Relaxed crystal structures

Cd4Te6O13Cl6 (P-1), relaxed in r2SCAN+rVV10:
{"group": "P-1", "cell": {"a": 7.892, "b": 9.869, "c": 13.959, "alpha": 75.35, "beta": 74.23, "gamma": 90.26}, "sites": [["Cd", "2i", 0.0956, 0.1454, 0.0389], ["Cd", "2i", 0.1062, 0.6565, 0.5377], ["Cd", "2i", 0.3912, 0.3434, 0.4641], ["Cd", "2i", 0.4045, 0.8529, 0.9648], ["Te", "2i", 0.0455, 0.769, 0.1848], ["Te", "2i", 0.2073, 0.5009, 0.8937], ["Te", "2i", 0.2207, 0.0583, 0.2602], ["Te", "2i", 0.252, 0.9422, 0.7412], ["Te", "2i", 0.3548, 0.4944, 0.109], ["Te", "2i", 0.4855, 0.1815, 0.7893], ["Cl", "2i", 0.0202, 0.6948, 0.7156], ["Cl", "2i", 0.1045, 0.1741, 0.538], ["Cl", "2i", 0.1831, 0.5379, 0.3859], ["Cl", "2i", 0.3219, 0.461, 0.6175], ["Cl", "2i", 0.3923, 0.8237, 0.4638], ["Cl", "2i", 0.4736, 0.2813, 0.2927], ["O", "2i", -0.0006, 0.9749, 0.7748], ["O", "2i", 0.1013, 0.3254, 0.8928], ["O", "2i", 0.0987, 0.9063, 0.06], ["O", "2i", 0.1423, 0.4406, 0.0395], ["O", "2i", 0.2027, 0.826, 0.8748], ["O", "2i", 0.2462, 0.8724, 0.2279], ["O", "2i", 0.2475, 0.1246, 0.7766], ["O", "2i", 0.2568, 0.681, 0.1264], ["O", "2i", 0.3017, 0.1681, 0.125], ["O", "2i", 0.4181, 0.1018, 0.9318], ["O", "2i", 0.4295, 0.4136, 0.8712], ["O", "2i", 0.4335, 0.6109, 0.9669], ["O", "2i", 0.4933, 0.0066, 0.2359]]}
